Relaxed structures from a DFT study of interstitial C near the interface of SiO2 on the polar faces of 4H-SiC

They can include metastable forms and reference structures, such as a clean host or a free molecule. Learned potentials proposed many of the starting structures, and made any amorphous part.

A periodic cell (C92H8O63Si120), relaxed in r2SCAN:
283
Lattice="11.0972 0 0 -0.4268 11.089 0 -0.8096 0.6209 25.9901" pbc="T T T"
C 4.058 4.618 0.506
C 3.175 7.616 0.623
C 7.984 1.041 0.72
C 4.944 1.633 0.659
C 0.962 5.312 0.724
C 6.168 6.86 0.66
C 8.311 9.037 0.659
C 10.879 0.143 0.771
C 1.898 2.389 0.762
C 10.016 3.074 0.799
C 7.043 3.889 0.765
C 9.179 6.085 0.803
C 0.197 8.3 0.79
C 5.319 9.815 0.77
C 2.336 10.559 0.764
Si 3.635 2.894 1.245
Si 2.754 5.846 1.163
Si 7.055 10.32 1.242
Si 6.613 2.174 1.338
Si 5.743 5.127 1.275
Si 7.858 7.338 1.33
Si 4.888 8.082 1.31
Si 1.909 8.818 1.341
Si 1.483 0.67 1.389
Si 0.613 3.587 1.384
Si 8.74 4.332 1.389
Si -0.223 6.599 1.427
Si 10.005 9.519 1.361
Si 4.052 11.039 1.365
Si 9.646 1.38 1.496
C 2.753 5.842 3.119
C 6.608 2.153 3.226
C 3.629 2.898 3.167
C 5.735 5.114 3.181
C 7.877 7.331 3.216
C 4.886 8.072 3.2
C 1.912 8.806 3.228
C 10.011 9.53 3.246
C 7.047 10.314 3.172
C 4.047 11.035 3.241
C 1.483 0.673 3.265
C 9.611 1.396 3.329
C 0.627 3.614 3.261
C 8.74 4.367 3.259
C -0.221 6.579 3.279
Si 5.32 3.389 3.836
Si 2.348 4.127 3.822
Si 7.442 5.604 3.844
Si 4.454 6.342 3.812
Si 1.501 7.074 3.845
Si 6.596 8.577 3.825
Si 6.184 0.43 3.852
Si 3.198 1.179 3.861
Si 0.22 1.9 3.92
Si 8.307 2.639 3.887
Si 10.45 4.85 3.887
Si 9.584 7.814 3.877
Si 3.616 9.305 3.859
Si 0.628 10.03 3.877
Si 8.735 10.756 3.889
C 6.178 0.42 5.747
C 5.32 3.383 5.738
C 2.349 4.127 5.733
C 7.446 5.602 5.738
C 4.458 6.345 5.72
C 1.497 7.075 5.742
C 6.594 8.57 5.728
C 3.192 1.174 5.761
C 0.207 1.9 5.793
C 8.303 2.636 5.767
C 10.447 4.853 5.766
C 9.588 7.812 5.762
C 3.613 9.304 5.755
C 0.627 10.032 5.771
C 8.73 10.758 5.772
Si 1.488 0.671 6.403
Si 9.584 1.399 6.384
Si 6.592 2.14 6.375
Si 3.62 2.895 6.386
Si 0.644 3.632 6.381
Si 8.731 4.366 6.37
Si 5.734 5.114 6.357
Si 2.767 5.846 6.379
Si -0.213 6.582 6.369
Si 7.868 7.332 6.359
Si 4.889 8.068 6.367
Si 1.912 8.799 6.387
Si 10.015 9.535 6.396
Si 7.021 10.28 6.392
Si 4.045 11.027 6.388
C 8.733 4.362 8.248
C 5.729 5.115 8.242
C -0.211 6.586 8.246
C 7.865 7.336 8.236
C 1.482 0.673 8.292
C 9.579 1.395 8.257
C 6.584 2.13 8.259
C 3.617 2.889 8.285
C 0.646 3.632 8.259
C 2.762 5.845 8.278
C 4.89 8.066 8.264
C 1.91 8.8 8.278
C 10.014 9.539 8.281
C 7.018 10.283 8.285
C 4.039 11.023 8.286
Si 6.994 3.861 8.84
Si 9.164 6.118 8.83
Si 7.876 0.921 8.918
Si 4.886 1.655 8.941
Si 1.912 2.405 8.927
Si 10.041 3.11 8.853
Si 4.036 4.612 8.92
Si 1.055 5.351 8.912
Si 6.167 6.834 8.89
Si 3.191 7.569 8.918
Si 0.2 8.305 8.903
Si 8.299 9.049 8.905
Si 5.312 9.786 8.923
Si 2.334 10.526 8.917
Si -0.662 11.27 8.911
C 10.05 3.098 10.715
C 6.984 3.851 10.692
C 9.161 6.122 10.679
C 7.877 0.925 10.829
C 1.907 2.412 10.833
C 4.037 4.612 10.828
C 1.051 5.346 10.823
C 6.166 6.832 10.789
C 3.192 7.57 10.825
C 0.193 8.298 10.795
C 8.295 9.048 10.801
C 5.309 9.786 10.829
C 2.327 10.526 10.806
C -0.669 11.277 10.803
C 4.88 1.653 10.871
Si 8.731 4.357 11.112
Si 1.471 0.678 11.416
Si 5.77 5.095 11.398
Si -0.258 6.564 11.405
Si 7.881 7.302 11.397
Si 1.896 8.802 11.426
Si 10.012 9.545 11.405
Si 7.019 10.281 11.448
Si 9.585 1.428 11.46
Si 6.605 2.166 11.459
Si 3.6 2.904 11.506
Si 0.602 3.624 11.462
Si 2.763 5.846 11.462
Si 4.9 8.062 11.47
Si 4.021 10.999 11.485
C 8.735 4.34 12.836
C 1.473 0.679 13.273
C 5.812 5.081 13.281
C -0.288 6.535 13.308
C 7.897 7.272 13.294
C 1.875 8.798 13.301
C 10.013 9.56 13.275
C 7.017 10.28 13.338
C 9.58 1.453 13.44
C 6.616 2.176 13.394
C 0.56 3.626 13.416
C 2.779 5.859 13.369
C 4.915 8.054 13.414
C 4.015 10.98 13.407
C 3.579 2.922 13.47
Si 7.633 5.439 13.812
Si 8.352 2.88 13.895
Si 10.192 4.794 13.864
Si 4.549 6.298 13.936
Si 1.417 7.074 13.907
Si 9.592 7.817 13.861
Si 0.614 10.046 13.895
Si 8.725 10.777 13.944
Si 6.163 0.427 13.975
Si 3.159 1.148 13.971
Si 0.221 1.875 14.002
Si 5.343 3.413 13.974
Si 6.657 8.527 13.974
Si 3.552 9.215 14.044
Si 2.24 4.196 14.053
C 8.716 4.409 15.162
H 1.257 7.15 15.354
O 9.532 7.948 15.492
O 0.667 10.214 15.542
O 6.041 0.424 15.591
O 2.951 1.03 15.603
O 5.502 3.622 15.607
O 4.777 6.16 15.567
O 6.979 8.563 15.607
O 8.727 10.518 15.577
O 0.42 1.662 15.665
O 1.974 4.48 15.669
O 3.324 8.932 15.661
Si 8.477 9.006 16.146
Si 1.524 0.549 16.23
H 8.696 4.449 16.248
Si 5.167 4.908 16.535
H 10.369 1.728 17.119
Si 2.378 5.123 17.112
O 2.426 6.74 17.111
Si 3.066 8.236 17.122
Si 6.192 0.735 17.156
O 7.416 1.774 17.325
O 3.858 4.554 17.416
O 6.251 5.28 17.669
O 8.736 8.945 17.713
O 4.851 1.441 17.751
O 4.522 8.169 17.808
O 1.211 11.508 17.83
O 6.053 10.395 17.877
O 9.977 1.497 17.972
O 2.072 9.104 18.062
O 1.477 4.568 18.339
Si 8.571 2.135 18.397
O 8.698 3.756 18.519
O 8.92 6.457 18.696
Si 5.56 9.057 18.657
Si 8.373 7.966 18.947
Si 1.459 10.322 18.936
Si 4.525 2.205 19.149
O 6.762 8.058 19.06
O 2.96 2.584 19.288
Si 5.853 5.033 19.264
O 5.454 3.476 19.412
Si 8.669 5.058 19.488
O 0.044 10.013 19.637
Si 1.846 3.682 19.663
H 4.801 5.927 19.736
O 8.113 1.443 19.79
O 4.837 9.55 20.003
O 7.198 5.21 20.143
O 0.488 2.974 20.2
O 2.481 10.663 20.167
O 4.947 1.157 20.297
O 9.06 8.552 20.268
O 9.762 4.84 20.651
Si 4.029 10.761 20.676
Si 10.077 9.676 20.805
O 2.393 4.624 20.894
Si 8.633 1.132 21.283
Si -0.56 3.572 21.3
O 9.225 10.962 21.288
O 9.485 2.44 21.748
O 1.033 6.682 21.766
O -0.227 9.032 22.066
O 7.324 0.872 22.226
Si 1.605 5.219 22.187
O 4.453 10.676 22.239
O 0.359 4.197 22.501
Si 0.174 7.638 22.75
O 7.131 7.733 22.766
Si 5.606 11.451 23.085
O 9.936 6.813 23.191
O 2.464 5.452 23.54
O 5.288 1.499 23.936
C 6.867 8.137 23.878
O 8.771 4.507 24.114
O 1.097 7.909 24.06
O 4.09 3.646 24.199
O 3.874 8.096 24.226
O 5.03 5.899 24.307
O 2.389 10.085 24.34
O 6.123 10.46 24.256
O 8.726 10.623 24.286
O 0.037 11.283 24.336
O 2.667 1.548 24.363
O 9.899 2.183 24.361
Si 9.537 5.919 24.461
Si 3.633 5.109 24.608
Si 4.104 2.171 24.773
Si 5.27 7.434 24.764
Si 2.413 8.529 24.762
Si 7.477 9.714 24.774
Si 10.133 0.672 24.902
Si 1.531 11.304 24.913
Si 8.821 3.174 25.061
O 7.52 2.117 25.312
O -0.158 5.705 25.291
O 8.465 6.809 25.332
H 1.011 3.016 25.656
H 6.268 4.5 25.66
H -0.624 8.877 25.684
H 4.47 10.444 25.668

A periodic cell (C92H8O63Si120, charge +1, net moment 1 μB), relaxed in r2SCAN:
283
Lattice="11.0972 0 0 -0.4268 11.089 0 -0.8096 0.6209 25.9901" pbc="T T T"
C 4.066 4.614 0.496
C 3.183 7.619 0.614
C 7.989 1.041 0.723
C 4.947 1.633 0.665
C 0.967 5.314 0.722
C 6.178 6.866 0.668
C 8.309 9.041 0.673
C 10.882 0.146 0.766
C 1.901 2.392 0.758
C 10.02 3.076 0.793
C 7.05 3.888 0.759
C 9.181 6.092 0.788
C 0.202 8.303 0.783
C 5.324 9.821 0.767
C 2.34 10.564 0.758
Si 2.758 5.846 1.161
Si 6.616 2.174 1.346
Si 3.637 2.89 1.251
Si 5.746 5.109 1.284
Si 4.882 8.097 1.322
Si 1.914 8.824 1.341
Si 7.044 10.336 1.27
Si 1.489 0.675 1.392
Si 0.617 3.589 1.386
Si 8.746 4.332 1.386
Si -0.216 6.602 1.426
Si 7.87 7.333 1.351
Si 10.026 9.526 1.372
Si 4.051 11.044 1.373
Si 9.651 1.385 1.5
C 2.757 5.844 3.111
C 6.612 2.156 3.227
C 3.632 2.9 3.166
C 5.739 5.118 3.177
C 7.88 7.334 3.218
C 4.89 8.074 3.199
C 1.916 8.808 3.223
C 10.013 9.533 3.245
C 7.05 10.315 3.178
C 4.049 11.037 3.242
C 1.486 0.676 3.262
C 9.615 1.399 3.327
C 0.63 3.617 3.257
C 8.744 4.371 3.252
C -0.221 6.582 3.273
Si 5.322 3.389 3.841
Si 2.351 4.129 3.825
Si 4.454 6.344 3.816
Si 1.504 7.075 3.845
Si 6.598 8.579 3.836
Si 6.184 0.435 3.861
Si 3.2 1.181 3.866
Si 0.224 1.903 3.924
Si 8.311 2.643 3.89
Si 10.454 4.852 3.889
Si 7.446 5.603 3.85
Si 9.591 7.816 3.884
Si 3.617 9.309 3.865
Si 0.634 10.033 3.881
Si 8.74 10.762 3.897
C 6.181 0.422 5.748
C 5.323 3.386 5.736
C 2.351 4.129 5.73
C 7.448 5.604 5.736
C 4.46 6.347 5.717
C 1.499 7.076 5.737
C 6.596 8.571 5.728
C 3.194 1.176 5.76
C 0.21 1.903 5.792
C 8.306 2.639 5.765
C 10.45 4.856 5.763
C 9.59 7.814 5.76
C 3.616 9.306 5.753
C 0.629 10.034 5.769
C 8.732 10.761 5.772
Si 1.49 0.673 6.408
Si 9.587 1.402 6.389
Si 6.595 2.143 6.38
Si 3.621 2.898 6.389
Si 0.647 3.635 6.384
Si 8.734 4.368 6.374
Si 5.736 5.117 6.361
Si 2.769 5.848 6.382
Si -0.211 6.584 6.372
Si 7.871 7.334 6.364
Si 4.891 8.07 6.372
Si 1.914 8.801 6.39
Si 10.018 9.537 6.401
Si 7.024 10.283 6.398
Si 4.046 11.029 6.394
C 8.735 4.364 8.246
C 5.731 5.117 8.24
C -0.209 6.588 8.244
C 7.866 7.338 8.235
C 1.483 0.675 8.291
C 9.581 1.397 8.257
C 6.586 2.132 8.258
C 3.619 2.891 8.284
C 0.648 3.634 8.258
C 2.764 5.847 8.276
C 4.891 8.068 8.263
C 1.911 8.801 8.276
C 10.015 9.541 8.28
C 7.019 10.284 8.284
C 4.04 11.025 8.285
Si 6.996 3.864 8.842
Si 9.166 6.12 8.832
Si 7.878 0.923 8.921
Si 4.887 1.657 8.943
Si 1.914 2.407 8.928
Si 10.042 3.112 8.855
Si 4.038 4.614 8.922
Si 1.056 5.352 8.915
Si 6.168 6.836 8.893
Si 3.192 7.57 8.92
Si 0.201 8.306 8.906
Si 8.3 9.051 8.908
Si 5.313 9.788 8.926
Si 2.336 10.527 8.919
Si -0.661 11.271 8.913
C 10.05 3.099 10.714
C 6.984 3.852 10.692
C 9.162 6.123 10.679
C 7.878 0.926 10.828
C 1.908 2.414 10.831
C 4.038 4.614 10.826
C 1.052 5.348 10.822
C 6.167 6.833 10.788
C 3.193 7.571 10.823
C 0.194 8.3 10.794
C 8.296 9.049 10.8
C 5.31 9.787 10.828
C 2.327 10.528 10.804
C -0.668 11.278 10.802
C 4.88 1.654 10.869
Si 8.732 4.359 11.113
Si 1.472 0.679 11.416
Si 5.771 5.096 11.4
Si -0.258 6.565 11.407
Si 7.882 7.303 11.399
Si 1.897 8.803 11.426
Si 10.013 9.547 11.406
Si 7.02 10.282 11.449
Si 9.586 1.429 11.461
Si 6.605 2.167 11.46
Si 3.601 2.905 11.506
Si 0.603 3.626 11.463
Si 2.764 5.847 11.463
Si 4.901 8.063 11.472
Si 4.021 11.001 11.485
C 8.735 4.341 12.837
C 1.473 0.68 13.272
C 5.812 5.082 13.281
C -0.288 6.536 13.308
C 7.898 7.273 13.295
C 1.875 8.798 13.299
C 10.013 9.561 13.275
C 7.017 10.281 13.337
C 9.579 1.454 13.438
C 6.616 2.177 13.393
C 0.56 3.628 13.413
C 2.779 5.86 13.368
C 4.915 8.055 13.414
C 4.014 10.981 13.405
C 3.579 2.923 13.467
Si 7.633 5.44 13.813
Si 8.352 2.881 13.895
Si 10.192 4.795 13.864
Si 4.548 6.299 13.935
Si 1.417 7.075 13.907
Si 9.593 7.817 13.862
Si 0.614 10.047 13.893
Si 8.725 10.779 13.944
Si 6.163 0.427 13.972
Si 3.159 1.149 13.969
Si 0.219 1.877 13.999
Si 5.343 3.413 13.973
Si 2.241 4.196 14.05
Si 6.657 8.528 13.975
Si 3.552 9.216 14.041
C 8.717 4.408 15.162
H 1.256 7.152 15.353
O 9.533 7.95 15.494
O 0.666 10.214 15.539
O 6.037 0.421 15.587
O 2.95 1.033 15.601
O 5.5 3.62 15.607
O 4.773 6.159 15.568
O 6.979 8.565 15.609
O 8.728 10.52 15.578
O 0.416 1.663 15.662
O 1.975 4.475 15.667
O 3.323 8.932 15.658
Si 8.477 9.008 16.145
Si 1.521 0.551 16.222
H 8.697 4.449 16.249
Si 5.163 4.906 16.533
Si 6.186 0.735 17.149
H 10.366 1.722 17.115
Si 2.375 5.12 17.108
O 2.421 6.736 17.11
Si 3.06 8.232 17.113
O 7.409 1.774 17.321
O 3.856 4.552 17.42
O 4.847 1.442 17.748
O 6.246 5.276 17.671
O 8.733 8.947 17.716
O 4.514 8.165 17.807
O 1.2 11.509 17.824
O 6.046 10.397 17.878
O 9.974 1.501 17.973
O 2.061 9.098 18.053
O 1.47 4.566 18.334
Si 8.564 2.132 18.39
O 8.683 3.751 18.533
Si 5.553 9.056 18.647
O 8.913 6.456 18.702
Si 8.365 7.966 18.942
Si 1.444 10.317 18.917
Si 4.516 2.206 19.141
O 6.755 8.061 19.067
O 2.948 2.573 19.281
Si 5.838 5.032 19.261
O 5.442 3.476 19.423
Si 8.653 5.057 19.491
Si 1.835 3.672 19.65
O 0.028 10.007 19.622
H 4.789 5.929 19.736
O 8.106 1.428 19.783
O 4.831 9.545 20
O 7.182 5.219 20.15
O 0.472 2.974 20.194
O 2.462 10.656 20.155
O 4.933 1.155 20.294
O 9.04 8.546 20.281
Si 4.008 10.758 20.65
O 9.741 4.841 20.664
Si 10.072 9.672 20.793
O 2.388 4.603 20.892
Si 8.628 1.126 21.271
Si -0.575 3.568 21.292
O 9.215 10.95 21.301
O 9.472 2.433 21.747
O 1.038 6.663 21.773
O -0.225 9.026 22.056
O 7.316 0.86 22.225
Si 1.599 5.192 22.181
O 4.423 10.67 22.223
O 0.344 4.187 22.503
Si 0.185 7.636 22.738
O 7.173 7.734 22.836
Si 5.587 11.431 23.048
O 9.93 6.833 23.193
O 2.471 5.405 23.538
C 6.887 8.088 23.921
O 5.3 1.421 23.994
O 1.121 7.907 24.043
O 8.764 4.515 24.118
O 4.174 3.632 24.201
O 3.905 8.146 24.227
O 6.12 10.353 24.167
O 5.024 5.913 24.29
O 2.394 10.102 24.331
O 8.725 10.614 24.293
O 0.04 11.284 24.328
O 2.67 1.569 24.363
O 9.893 2.181 24.351
Si 9.541 5.922 24.456
Si 3.638 5.073 24.602
Si 4.119 2.158 24.786
Si 5.207 7.411 24.827
Si 2.414 8.55 24.758
Si 7.466 9.794 24.84
Si 10.146 0.681 24.903
Si 1.534 11.321 24.908
Si 8.821 3.174 25.059
O 7.527 2.104 25.312
O -0.163 5.726 25.29
O 8.443 6.824 25.31
H 1.017 3.02 25.653
H 6.27 4.487 25.654
H -0.618 8.884 25.676
H 4.47 10.458 25.666

A periodic cell (C92H8O63Si120, charge +1, net moment 1 μB), relaxed in r2SCAN:
283
Lattice="11.0972 0 0 -0.4268 11.089 0 -0.8096 0.6209 25.9901" pbc="T T T"
C 4.044 4.591 0.513
C 6.17 6.875 0.614
C 3.183 7.624 0.597
C 7.991 1.079 0.726
C 4.952 1.635 0.682
C 7.04 3.911 0.74
C 0.958 5.338 0.721
C 8.322 9.118 0.709
C 10.893 0.193 0.78
C 1.903 2.408 0.766
C 10.018 3.115 0.795
C 9.17 6.162 0.777
C 0.202 8.344 0.777
C 5.335 9.834 0.762
C 2.346 10.579 0.762
Si 2.76 5.853 1.157
Si 6.614 2.198 1.349
Si 3.638 2.888 1.272
Si 8.734 4.363 1.349
Si 5.735 5.131 1.266
Si 7.837 7.402 1.321
Si 4.889 8.103 1.294
Si 1.923 8.84 1.335
Si 7.052 10.372 1.272
Si 1.498 0.694 1.402
Si 0.618 3.608 1.387
Si -0.208 6.645 1.411
Si 10.027 9.575 1.387
Si 4.06 11.049 1.38
Si 9.652 1.419 1.505
C 2.753 5.859 3.106
C 6.612 2.18 3.227
C 3.631 2.91 3.178
C 8.741 4.408 3.222
C 5.734 5.136 3.164
C 7.875 7.358 3.195
C 4.89 8.088 3.182
C 1.918 8.824 3.218
C 7.046 10.346 3.183
C 4.051 11.05 3.247
C 1.491 0.694 3.27
C 9.615 1.426 3.329
C 0.629 3.639 3.254
C -0.227 6.608 3.256
C 10.02 9.562 3.253
Si 5.321 3.41 3.84
Si 2.351 4.144 3.825
Si 7.438 5.63 3.834
Si 4.454 6.362 3.806
Si 1.503 7.094 3.838
Si 6.592 8.604 3.824
Si 6.184 0.456 3.865
Si 3.203 1.194 3.875
Si 0.225 1.923 3.925
Si 8.309 2.671 3.881
Si 10.451 4.876 3.876
Si 9.585 7.843 3.873
Si 3.62 9.321 3.861
Si 0.638 10.052 3.885
Si 8.737 10.787 3.898
C 6.178 0.441 5.75
C 5.321 3.404 5.734
C 2.348 4.145 5.728
C 7.445 5.623 5.723
C 4.457 6.363 5.709
C 1.494 7.091 5.73
C 6.594 8.588 5.719
C 3.194 1.19 5.765
C 0.209 1.92 5.791
C 8.304 2.662 5.756
C 10.445 4.874 5.751
C 9.586 7.832 5.751
C 3.615 9.319 5.75
C 0.63 10.049 5.771
C 8.731 10.78 5.771
Si 1.489 0.689 6.409
Si 9.584 1.421 6.385
Si 6.593 2.162 6.377
Si 3.62 2.913 6.389
Si 0.643 3.652 6.38
Si 8.731 4.388 6.367
Si 5.734 5.134 6.355
Si 2.766 5.864 6.377
Si -0.215 6.601 6.365
Si 7.867 7.351 6.356
Si 4.889 8.084 6.367
Si 1.913 8.815 6.388
Si 10.015 9.554 6.397
Si 7.021 10.3 6.394
Si 4.045 11.043 6.394
C 8.731 4.378 8.24
C 5.728 5.131 8.235
C -0.213 6.601 8.237
C 7.863 7.351 8.229
C 1.48 0.688 8.29
C 9.577 1.411 8.252
C 6.583 2.146 8.255
C 3.615 2.904 8.282
C 0.643 3.648 8.253
C 2.76 5.86 8.271
C 4.889 8.08 8.258
C 1.909 8.813 8.273
C 10.012 9.553 8.276
C 7.016 10.297 8.281
C 4.037 11.036 8.284
Si 6.992 3.877 8.838
Si 9.162 6.132 8.827
Si 7.874 0.935 8.917
Si 4.884 1.669 8.941
Si 1.91 2.42 8.926
Si 10.038 3.126 8.852
Si 4.034 4.627 8.918
Si 1.052 5.365 8.91
Si 6.165 6.848 8.889
Si 3.19 7.582 8.917
Si 0.198 8.318 8.902
Si 8.297 9.063 8.904
Si 5.31 9.799 8.924
Si 2.332 10.539 8.917
Si -0.665 11.284 8.91
C 10.045 3.108 10.711
C 6.98 3.861 10.688
C 9.158 6.132 10.674
C 7.873 0.934 10.825
C 1.903 2.423 10.828
C 4.034 4.623 10.823
C 1.047 5.357 10.817
C 6.163 6.842 10.784
C 3.189 7.58 10.82
C 0.189 8.308 10.79
C 8.292 9.057 10.796
C 5.306 9.794 10.825
C 2.322 10.536 10.801
C -0.674 11.287 10.799
C 4.876 1.662 10.867
Si 8.727 4.367 11.11
Si 1.466 0.688 11.413
Si 5.766 5.105 11.397
Si -0.262 6.574 11.403
Si 7.878 7.311 11.395
Si 1.892 8.811 11.423
Si 10.008 9.555 11.403
Si 7.016 10.29 11.446
Si 9.581 1.437 11.459
Si 6.601 2.175 11.457
Si 3.595 2.913 11.503
Si 0.597 3.634 11.459
Si 2.759 5.855 11.46
Si 4.897 8.07 11.469
Si 4.015 11.008 11.481
C 8.729 4.346 12.834
C 1.466 0.685 13.268
C 5.806 5.087 13.279
C -0.294 6.541 13.303
C 7.893 7.278 13.29
C 1.87 8.803 13.296
C 10.007 9.566 13.272
C 7.012 10.284 13.334
C 9.573 1.458 13.438
C 6.61 2.18 13.392
C 0.553 3.632 13.409
C 2.772 5.864 13.365
C 4.91 8.058 13.411
C 4.007 10.984 13.4
C 3.573 2.928 13.463
Si 7.627 5.445 13.81
Si 8.346 2.886 13.893
Si 10.186 4.8 13.861
Si 4.541 6.302 13.934
Si 1.411 7.08 13.904
Si 9.588 7.822 13.857
Si 0.609 10.051 13.889
Si 8.719 10.781 13.945
Si 6.155 0.428 13.967
Si 3.153 1.154 13.964
Si 0.213 1.881 13.999
Si 5.337 3.416 13.969
Si 2.232 4.199 14.047
Si 6.652 8.53 13.97
Si 3.547 9.217 14.04
C 8.711 4.414 15.16
H 1.25 7.157 15.35
O 9.528 7.949 15.489
O 0.663 10.216 15.534
O 6.019 0.404 15.582
O 2.945 1.038 15.596
O 5.491 3.617 15.604
O 4.759 6.155 15.567
O 6.972 8.56 15.604
O 8.72 10.516 15.58
O 0.409 1.664 15.661
O 1.957 4.473 15.664
O 3.321 8.92 15.657
Si 8.469 9.002 16.144
Si 1.517 0.552 16.219
H 8.691 4.452 16.246
Si 5.145 4.899 16.53
Si 6.17 0.7 17.146
H 10.344 1.696 17.121
Si 2.357 5.107 17.11
O 2.403 6.723 17.113
Si 3.054 8.216 17.111
O 7.391 1.738 17.318
O 3.837 4.538 17.413
O 6.221 5.265 17.676
O 8.719 8.922 17.716
O 4.832 1.395 17.756
O 4.505 8.136 17.81
O 1.202 11.502 17.82
O 6.039 10.361 17.865
O 9.954 1.466 17.976
O 2.06 9.09 18.046
O 1.457 4.545 18.339
Si 8.539 2.087 18.394
O 8.642 3.709 18.529
O 8.88 6.417 18.686
Si 5.541 9.031 18.651
Si 8.353 7.933 18.937
Si 1.441 10.307 18.91
Si 4.491 2.167 19.143
O 6.746 8.042 19.08
O 2.918 2.523 19.252
Si 5.8 5.006 19.26
O 5.405 3.449 19.412
Si 8.609 5.021 19.475
Si 1.808 3.617 19.636
O 0.011 9.996 19.587
H 4.749 5.9 19.738
O 8.083 1.373 19.784
O 4.818 9.534 19.996
O 7.145 5.191 20.146
O 0.432 2.931 20.167
O 2.445 10.628 20.165
O 4.903 1.135 20.312
O 9.056 8.493 20.274
O 9.695 4.795 20.648
Si 3.993 10.733 20.669
Si 10.076 9.638 20.768
O 2.373 4.499 20.908
Si 8.599 1.061 21.275
Si -0.624 3.515 21.262
O 9.204 10.896 21.294
O 9.439 2.378 21.745
O 1.112 6.606 21.744
O -0.167 8.996 22.004
O 7.297 0.79 22.234
Si 1.571 5.102 22.177
O 4.408 10.626 22.239
O 0.271 4.152 22.476
Si 0.262 7.611 22.675
O 9.995 6.788 23.09
Si 5.615 11.288 23.093
O 2.352 5.228 23.59
O 6.641 7.429 23.935
O 1.158 7.864 24.007
O 5.342 1.254 24.102
O 8.718 4.575 24.144
O 6.211 10.131 24.094
O 4.218 3.563 24.211
O 3.924 8.178 24.188
O 4.844 5.859 24.275
O 2.352 10.088 24.319
O 8.724 10.751 24.31
O 0.045 11.351 24.333
O 2.706 1.549 24.363
O 9.925 2.274 24.372
Si 9.615 5.909 24.357
C 7.746 7.965 24.412
Si 3.558 4.962 24.626
Si 5.185 7.34 24.746
Si 2.435 8.54 24.734
Si 4.166 2.092 24.804
Si 10.163 0.767 24.919
Si 7.587 9.765 24.857
Si 1.537 11.325 24.911
Si 8.812 3.214 25.073
O 8.53 6.994 25.18
O 7.527 2.148 25.312
O -0.175 5.764 25.285
H 6.239 4.498 25.635
H 1.031 3.029 25.659
H -0.609 8.941 25.669
H 4.494 10.471 25.66
